Relaxed structures: amorphous Sb5Te85Se10

A learned potential made each cell by melting and quenching, and DFT then relaxed it at 0 K.

A cell of the glass, with its volume free (Sb4Se10Te83), relaxed in r2SCAN+rVV10:
97
Lattice="15.2495 0 0 0 15.2495 0 0 0 15.2495" pbc="T T T"
Te 9.943 5.222 0.125
Te 6.052 4.742 0.172
Se 4.78 10.493 0.394
Te 11.384 11.459 0.374
Se 0.054 9.82 0.562
Te 2.802 7.68 0.686
Se 7.668 13.205 0.673
Te 14.694 2.528 1.214
Te 2.353 5.117 1.48
Sb 8.813 10.986 1.512
Te 2.935 1.305 1.567
Te 10.018 7.398 1.776
Te 5.515 12.908 2.11
Te 12.022 13.593 2.065
Te 5.426 1.889 2.584
Te 13.705 9.834 2.578
Te 6.536 6.217 2.695
Te 11.618 2.82 2.868
Te 2.569 11.453 3.394
Sb 13.704 6.157 3.473
Se 4.152 9.384 3.479
Te 13.501 0.9 3.703
Te 9.312 1.594 3.714
Te 9.889 13.013 3.798
Te 2.031 15.042 3.956
Te 3.992 5.958 4.054
Te 6.143 14.868 4.079
Te 0.093 8.314 4.239
Te 11.09 6.661 4.475
Te 0.552 2.341 4.63
Te 10.823 10.543 4.757
Te 7.372 8.313 4.884
Se 7.175 11.968 5.062
Te 3.907 3.355 5.16
Te 14.298 4.623 5.824
Sb 5.157 9.95 5.812
Te 7.482 5.788 6.035
Te 13.087 11.496 5.976
Te 1.841 11.31 6.101
Te 8.928 2.458 6.338
Se 1.879 0.004 6.649
Te 1.412 6.242 6.693
Te 11.863 14.671 6.882
Te 5.55 0.975 7.346
Te 11.548 2.166 7.273
Te 8.317 11.26 7.273
Te 3.356 13.297 7.338
Te 11.847 6.075 7.365
Te 3.944 7.756 7.433
Te 3.159 4.227 7.78
Te 14.052 8.213 8.344
Te 7.894 15.093 8.342
Te 10.002 7.969 8.358
Se 5.833 3.207 8.519
Te 12.507 10.515 8.567
Te 7.636 6.53 8.73
Te 14.576 1.871 8.773
Te 6.136 11.234 8.962
Te 10.818 13.457 9.123
Te 0.754 10.24 9.157
Te 14.955 14.32 9.2
Te 3.098 8.897 9.84
Te 9.596 3.866 9.986
Te 3.054 1.255 10.22
Te 6.552 13.722 10.323
Te 9.044 10.399 10.743
Se 13.525 2.64 10.936
Te 0.006 5.85 10.892
Te 12.948 13.99 11.056
Te 5.411 2.643 11.231
Te 11.043 6.853 11.233
Te 11.065 1.818 11.252
Te 2.578 5.067 11.365
Te 2.408 14.059 11.515
Te 11.543 9.59 11.744
Te 7.851 7.142 12.01
Te 8.036 4.282 12.287
Te 14.641 8.16 12.343
Te 0.133 11.6 12.298
Te 8.195 0.45 12.528
Se 5.35 7.504 12.494
Te 1.642 2.638 12.572
Te 2.067 9.661 12.95
Sb 7.929 11.797 13.031
Te 4.538 11.161 13.215
Te 15.081 0.007 13.403
Te 10.009 13.74 13.54
Te 12.096 5.522 13.628
Te 4.252 14.115 13.629
Te 4.387 1.873 14.001
Se 8.623 9.737 14.412
Te 12.971 1.382 14.648
Te 0.483 4.455 14.604
Te 15.082 12.745 14.852
Te 7.072 1.295 15.03
Te 13.615 7.831 14.979
Te 5.598 7.479 15.151

A cell of the glass, with its volume free (Sb6Se10Te86), relaxed in r2SCAN+rVV10:
102
Lattice="15.4037 0 0 0 15.4037 0 0 0 15.4037" pbc="T T T"
Te 5.005 0.84 0.093
Te 0.437 0.534 0.21
Te 13.342 1.789 0.294
Te 0.318 10.772 0.446
Te 7.665 12.475 0.593
Sb 11.84 14.842 0.9
Se 6.611 4.217 1.126
Te 5.035 7.243 1.57
Te 5.899 10.113 1.609
Te 1.82 12.84 1.653
Te 1.574 8.711 1.839
Te 9.917 11.478 2.103
Te 14.993 4.831 2.338
Te 13.21 8.261 2.347
Te 2.25 3.587 2.398
Te 10.618 4.81 2.499
Te 8.139 0.527 2.832
Te 4.732 1.642 2.793
Te 10.605 7.688 2.983
Te 10.664 1.559 3.12
Te 13.697 11.465 3.167
Te 15.021 14.027 3.266
Sb 7.895 4.421 3.407
Se 7.524 7.021 3.555
Te 3.454 14.737 3.647
Te 13.958 2.527 3.726
Te 5.79 12.936 3.747
Sb 14.62 6.861 4.45
Te 8.445 11.127 4.52
Te 2.992 6.595 4.83
Te 1.224 10.373 5.056
Sb 10.452 13.112 5.137
Te 12.934 15.3 5.272
Se 12.421 11.309 5.374
Te 3.336 3.021 5.523
Se 12.513 5.763 5.453
Te 7.75 15.154 5.538
Te 3.763 9.178 5.565
Te 6.768 7.324 5.981
Te 14.143 3.811 6.235
Te 4.765 12.289 6.279
Te 1.075 1.528 6.527
Te 9.315 1.696 6.902
Te 7.053 3.274 6.879
Te 15.003 9.092 6.867
Te 3.23 5.349 7.31
Te 8.943 5.974 7.271
Sb 3.857 0.016 7.542
Te 7.512 12.192 7.465
Te 14.539 14.683 7.48
Te 10.47 8.342 7.7
Se 10.158 13.057 7.779
Te 2.451 13.15 8.436
Te 10.891 3.925 8.63
Te 12.515 11.517 8.67
Te 13.071 6.789 8.862
Te 12.225 0 9.133
Te 6.304 0.092 9.131
Te 2.306 1.894 9.15
Te 2.241 7.549 9.095
Te 0.107 5.129 9.17
Te 8.455 9.635 9.26
Te 3.688 10.04 9.288
Te 6.274 2.976 9.524
Te 15.147 10.616 9.462
Te 6.089 6.127 9.633
Te 13.321 2.281 10.212
Te 6.281 11.685 10.335
Te 9.447 0.628 10.622
Te 1.193 14.767 10.575
Te 10.094 4.567 11.171
Te 3.778 5.606 11.15
Te 11.365 11.529 11.256
Te 12.096 6.772 11.396
Te 8.634 13.512 11.496
Se 8.815 8.549 11.69
Te 0.376 4.599 11.91
Te 2.724 10.375 11.852
Te 15.328 12.52 11.925
Te 5.612 14.938 11.992
Te 3.497 1.472 12.108
Te 6.539 7.363 12.174
Te 14.858 1.139 12.284
Te 13.292 9.638 12.297
Sb 12.94 14.043 12.4
Te 0.536 7.308 12.505
Te 10.67 1.935 12.893
Te 4.995 3.708 12.894
Te 5.351 10.811 12.965
Te 8.425 10.808 13.821
Te 10.635 7.108 14.294
Se 11.863 9.365 14.434
Te 4.956 13.271 14.445
Se 10.009 15.175 14.479
Te 12.883 5.39 14.757
Se 14.782 7.079 14.812
Se 13.37 13.204 14.817
Te 1.786 2.9 15.125
Te 10.044 3.908 15.115
Te 2.972 7.507 15.141
Te 7.298 8.428 15.285
Te 7.655 2.085 15.399

A cell of the glass, with its volume free (Sb4Se10Te83), relaxed in r2SCAN+rVV10:
97
Lattice="15.1839 0 0 0 15.1839 0 0 0 15.1839" pbc="T T T"
Te 14.831 6.021 0.23
Sb 5.13 1.991 0.308
Te 2.562 7.001 0.507
Te 11.24 8.686 0.666
Te 1.112 1.919 0.816
Te 5.307 8.019 0.866
Se 3.181 3.521 1.062
Te 13.907 14.742 1.069
Te 11.499 0.969 1.517
Te 14.598 10.619 1.655
Te 7.958 15.155 1.727
Te 6.147 5.572 1.839
Te 7.304 11.917 1.919
Te 8.577 2.732 2
Te 4.536 14.795 1.994
Te 15.101 4.365 2.429
Te 3.232 10.812 2.727
Te 11.793 6.362 2.949
Te 8.559 6.589 2.985
Te 1.95 13.822 2.957
Te 9.762 12.406 3.245
Se 1.053 1.109 3.319
Te 1.196 8.765 3.437
Te 4.658 1.587 3.991
Te 10.566 9.877 3.995
Te 14.34 6.63 4.096
Te 14.732 12.043 4.176
Te 12.266 1.374 4.344
Te 12.553 13.608 4.645
Te 7.357 0.875 4.812
Te 11.399 4.2 5.029
Te 4.707 5.126 5.033
Se 4.602 7.673 4.998
Te 5.919 13.073 4.973
Te 4.033 11.021 5.372
Se 8.271 6.389 5.554
Sb 6.999 8.62 5.737
Se 13.613 4.338 6.295
Te 0.589 9.672 6.287
Te 9.698 14.739 6.414
Te 4.034 14.909 6.373
Te 0.919 0.922 6.565
Te 10.691 10.152 6.873
Te 2.149 7.337 7.174
Te 12.347 7.978 7.245
Te 6.27 1.724 7.344
Te 13.488 1.8 7.264
Te 3.606 4.639 7.549
Se 8.476 3.252 7.644
Te 7.828 12.79 7.57
Te 0.442 13.461 7.973
Te 12.861 13.818 8.047
Se 6.89 8.354 8.332
Te 10.124 1.489 8.414
Se 3.721 13.18 8.454
Te 5.659 10.629 8.651
Te 10.575 6.474 9.025
Te 14.982 10.648 8.979
Te 0.213 6.859 9.149
Te 5.953 5.076 9.343
Te 3.581 1.697 9.693
Te 0.997 4.243 9.787
Te 12.124 4.292 9.836
Se 10.957 10.992 9.847
Te 9.177 12.949 10.005
Te 2.198 10.375 10.45
Te 7.124 0.147 10.552
Sb 4.364 14.344 10.74
Te 4.388 6.845 10.854
Te 12.521 13.896 10.886
Te 6.554 11.241 11.203
Te 8.396 5.24 11.327
Te 9.485 9.481 11.437
Te 13.059 1.279 11.538
Sb 5.378 2.874 11.552
Te 1.066 13.718 11.601
Te 11.698 7.853 11.708
Te 1.133 8.248 11.877
Te 0.661 1.178 12.237
Te 12.981 4.972 12.431
Te 0.7 4.754 12.549
Te 3.895 4.99 12.887
Te 4.536 10.033 12.905
Te 7.72 7.241 13.099
Se 4.023 1.198 13.32
Te 7.457 14.984 13.326
Te 10.425 2.093 13.438
Te 13.159 8.985 13.834
Te 9.609 13.313 13.778
Te 4.347 12.572 14.098
Te 1.601 12.82 14.196
Te 8.26 3.557 14.519
Te 8.287 11.052 14.575
Te 1.77 9.441 14.681
Te 9.771 6.454 14.943
Te 13.238 12.428 14.882
Te 12.331 3.226 15.066

A cell of the glass, with its volume free (Sb6Se10Te86), relaxed in r2SCAN+rVV10:
102
Lattice="15.3395 0 0 0 15.3395 0 0 0 15.3395" pbc="T T T"
Te 13.15 1.907 0.056
Se 2.7 12.572 0.626
Te 4.585 3.682 0.707
Te 11.165 4.277 0.653
Te 12.407 9.769 0.786
Te 9.436 6.567 0.971
Te 7.644 11.049 0.983
Te 6.702 0.621 1.221
Te 13.389 13.353 1.258
Sb 1.819 6.348 1.503
Te 1.17 9.148 1.828
Te 1.551 2.818 1.858
Te 4.624 6.39 1.917
Te 0.357 14.672 1.985
Se 7.2 9.119 2.551
Te 9.357 12.61 2.624
Te 7.6 3.323 2.707
Te 4.622 0.063 2.906
Te 10.929 0.611 2.925
Te 14.292 2.282 2.958
Te 13.898 5.135 3.239
Te 13.505 8.833 3.197
Te 4.682 9.295 3.164
Te 4.961 12.628 3.5
Te 8.285 5.964 3.707
Te 12.836 12.259 3.735
Te 10.789 8.716 4.252
Te 1.402 6.151 4.383
Te 8.834 1.607 4.498
Te 4.582 3.294 4.513
Te 0.452 12.003 4.83
Te 1.863 2.835 5.074
Te 8.948 11.389 5.051
Te 2.061 0.015 5.208
Te 12.408 14.699 5.171
Te 7.067 13.534 5.26
Te 10.966 3.893 5.459
Te 3.972 6.148 5.818
Te 13.246 5.541 5.908
Te 3.718 8.994 6.102
Te 3.174 12.207 6.117
Te 15.042 9.63 6.255
Te 6.947 6.028 6.382
Te 5.743 2.378 6.903
Te 4.499 15.14 6.872
Te 11.145 8.167 6.988
Te 6.553 9.109 7.31
Te 11.629 1.747 7.365
Te 12.817 10.936 7.364
Te 14.231 13.535 7.394
Te 14.34 2.655 7.501
Te 8.732 15.054 7.622
Te 9.175 4.78 8.123
Se 6.021 11.623 8.067
Te 2.149 0.531 8.63
Te 9.178 9.464 8.554
Se 2.157 12.116 8.57
Se 14.641 7.435 8.659
Sb 0.953 5.505 8.76
Te 10.253 13.031 8.771
Te 2.56 9.057 8.98
Te 6.43 0.165 9.291
Te 12.517 14.611 9.423
Te 11.695 4.5 9.611
Se 3.149 6.65 9.73
Te 14.989 1.382 9.871
Te 7.71 6.308 10.029
Sb 4.231 11.264 9.951
Te 11.987 7.157 10.34
Te 12.178 10.779 10.603
Se 8.994 2.044 10.843
Te 3.678 1.003 10.898
Te 14.921 10.728 11.192
Te 0.133 4.389 11.293
Se 0.343 13.15 11.333
Te 7.594 12.836 11.426
Te 5.854 4.755 11.704
Te 5.882 8.847 11.777
Te 9.681 7.009 12.026
Te 8.347 10.283 12.177
Sb 6.955 2.044 12.398
Te 3.836 13.94 12.377
Sb 10.373 3.54 12.537
Te 12.426 1.566 12.633
Te 0.183 6.816 12.686
Te 2.396 9.774 13.083
Te 11.35 14.037 13.108
Te 11.245 11.122 13.247
Se 15.134 14.039 13.463
Te 3.297 3.85 13.572
Te 2.909 6.838 13.618
Te 6.904 14.2 13.796
Te 12.085 7.867 13.983
Se 8.52 2.764 14.356
Te 7.399 5.627 14.366
Te 4.314 11.384 14.387
Te 0.5 2.777 14.504
Te 5.801 7.975 14.462
Te 13.452 5.548 14.681
Te 0.063 9.947 14.738
Sb 2.037 14.772 14.657
Te 9.48 14.465 15.093

A cell of the glass, with its volume free (Sb4Se10Te84), relaxed in r2SCAN+rVV10:
98
Lattice="15.1682 0 0 0 15.1682 0 0 0 15.1682" pbc="T T T"
Te 4.882 1.011 0.001
Se 11.893 10.205 0.044
Te 5.105 5.652 0.075
Te 14.253 6.932 0.425
Sb 15.021 13.789 0.473
Te 8.438 7.694 0.617
Se 0.544 10.357 0.724
Te 7.176 0.525 1.338
Te 4.318 7.941 1.51
Te 9.797 13.146 1.492
Te 3.997 12.319 1.887
Te 0.849 2.335 1.987
Te 6.758 9.465 1.965
Te 10.824 4.635 2.214
Te 4.761 3.895 2.284
Te 11.347 9.281 2.38
Te 2.483 14.901 2.363
Te 2.073 10.601 2.802
Te 13.36 1.998 2.908
Te 7.301 2.889 3.033
Te 13.962 6.132 3.019
Te 13.444 14.348 2.95
Te 8.594 5.943 3.085
Te 9.113 11.173 3.341
Te 1.6 5.897 3.592
Te 13.509 10.77 3.598
Te 10.281 2.085 4.048
Te 4.862 6.305 4.105
Te 0.878 14.203 4.55
Te 4.954 0.625 4.598
Te 1.722 3.381 4.708
Te 6.699 12.444 4.818
Te 9.213 14.878 5.101
Te 11.076 5.5 5.83
Sb 1.535 8.405 5.807
Se 4.401 8.422 5.794
Te 8.363 8.93 5.757
Te 12.258 11.524 5.903
Te 4.14 11.588 5.889
Te 11.219 8.43 5.95
Te 8.273 4.998 6.25
Te 3.371 14.309 6.34
Te 7.105 1.017 6.395
Te 5.124 4.386 6.366
Se 14.018 7.667 6.631
Te 14.681 3.85 6.703
Te 13.655 14.909 6.76
Te 8.311 11.871 7.166
Te 1.463 10.814 7.363
Se 1.704 6.61 7.635
Se 15.116 1.623 7.804
Sb 4.348 6.704 7.957
Te 7.448 7.791 8.148
Sb 13.964 9.759 8.222
Te 11.569 14.361 8.456
Te 10.816 2.592 8.615
Te 12.426 4.947 8.551
Te 8.355 3.782 8.834
Te 4.25 2.147 8.933
Te 7.436 14.147 8.858
Te 11.249 8.348 9.195
Se 1.159 13.932 9.305
Te 6.258 10.053 9.382
Te 9.87 10.761 9.732
Te 3.608 9.255 9.799
Te 3.529 13.251 9.946
Te 12.6 12.316 10.285
Te 4.113 4.591 10.362
Te 0.173 8.438 10.474
Te 1.009 4.527 10.707
Te 4.553 0.415 11.206
Te 13.348 4.56 11.341
Te 8.58 13.352 11.306
Te 13.731 1.77 11.358
Te 14.785 13.778 11.436
Te 9.718 5.462 11.561
Te 7.082 6.647 11.82
Te 11.163 0.894 11.907
Te 11.689 8.033 12.005
Te 4.056 7.511 12.079
Te 13.773 9.964 12.16
Te 2.625 11.22 12.474
Te 8.122 2.272 12.554
Te 2.103 0.824 13
Te 5.632 10.312 13.044
Te 5.533 2.998 13.12
Te 8.206 8.919 13.071
Te 6.741 12.87 13.345
Te 1.675 4.72 13.469
Se 12.951 13.478 14.049
Te 1.911 8.975 14.13
Te 10.578 5.459 14.222
Te 2.876 13.498 14.216
Se 14.509 4.623 14.475
Te 9.743 11.493 14.459
Te 11.431 0.405 14.605
Se 15.15 1.108 14.809
Te 9.297 3.071 15.04

A cell of the glass, with its volume free (Sb6Se10Te86), relaxed in r2SCAN+rVV10:
102
Lattice="15.3809 0 0 0 15.3809 0 0 0 15.3809" pbc="T T T"
Se 0.122 8.148 0.505
Te 13.771 12.16 0.551
Te 9.968 10.015 0.892
Te 6.458 3.47 1.07
Te 1.983 14.243 1.054
Sb 2.345 8.987 1.621
Sb 13.498 9.464 1.671
Se 0.968 11.953 1.682
Te 3.304 6.311 1.807
Te 6.053 6.936 1.982
Te 2.917 2.441 2.053
Te 15.117 5.183 2.137
Te 11.89 6.365 2.135
Te 5.901 0.002 2.263
Te 10.343 1.923 2.529
Te 5.976 9.622 2.455
Te 9.489 7.846 2.617
Te 4.574 12.93 2.558
Te 15.374 2.426 2.877
Te 8.918 4.178 3.177
Te 8.804 12.519 3.428
Se 14.432 9.594 4.082
Te 12.436 14.34 4.068
Te 12.617 2.319 4.157
Te 11.333 11.741 4.215
Te 1.505 14.96 4.313
Sb 0.099 12.153 4.364
Te 3.448 2.373 4.809
Te 5.888 0.58 5.14
Te 14.747 5.873 5.129
Te 2.439 10.711 5.102
Te 8.649 14.756 5.079
Te 4.883 4.786 5.162
Te 11.851 5.671 5.183
Te 2.547 6.382 5.344
Te 5.725 9.386 5.284
Sb 3.941 13.101 5.474
Te 7.752 3.292 5.577
Te 8.824 8.669 5.784
Se 6.189 11.75 6.027
Te 15.226 2.962 6.119
Te 11.553 8.163 6.477
Se 0.466 0.197 6.56
Te 10.876 2.035 7.044
Te 12.31 14.889 6.999
Te 14.941 12.89 7.313
Te 8.91 5.008 7.506
Te 11.158 11.283 7.487
Te 14.275 10.141 7.891
Sb 9.339 13.972 7.873
Te 2.315 5.951 8.146
Te 2.919 3.253 8.311
Te 6.557 6.367 8.255
Se 8.882 1.137 8.445
Te 2.729 12.5 8.393
Te 7.933 8.769 8.456
Te 5.666 2.974 8.568
Te 1.383 9.152 8.579
Te 6.471 14.083 8.824
Te 14.664 2.572 8.921
Te 12.359 4.041 8.881
Te 2.739 15.145 9.327
Se 14.003 6.13 9.706
Te 5.02 11.61 9.917
Sb 12.334 8.113 10.057
Te 12.734 14.928 10.059
Te 10.735 11.038 10.279
Te 4.363 8.824 10.584
Te 10.369 13.794 10.851
Te 6.477 2.987 11.246
Te 10.192 6.666 11.257
Te 6.794 15.243 11.28
Te 5.46 5.8 11.388
Te 1.677 8.871 11.409
Te 2.026 4.686 11.521
Te 13.7 11.717 11.492
Te 10.438 2.425 11.753
Te 3.855 15.032 11.879
Te 1.13 12.044 11.994
Te 14.737 5.198 12.301
Te 7.507 11.711 12.255
Te 13.77 9.058 12.359
Te 0.788 14.857 12.382
Te 12.755 1.261 12.846
Te 7.208 9.032 12.823
Te 11.494 5.064 13.353
Se 2.402 5.826 13.838
Te 9.744 8.513 13.834
Te 8.711 2.096 13.891
Se 4.837 5.858 13.861
Te 3.857 11.895 14.116
Te 11.319 12.166 14.287
Te 3.536 9.218 14.396
Te 4.587 2.676 14.509
Te 5.511 0.001 14.628
Te 0.082 3.83 14.839
Te 6.73 12.421 14.835
Te 8.5 4.718 14.875
Se 12.36 6.972 14.941
Te 9.461 14.006 14.953
Te 15.165 15.216 14.98
Te 12.791 2.852 15.22
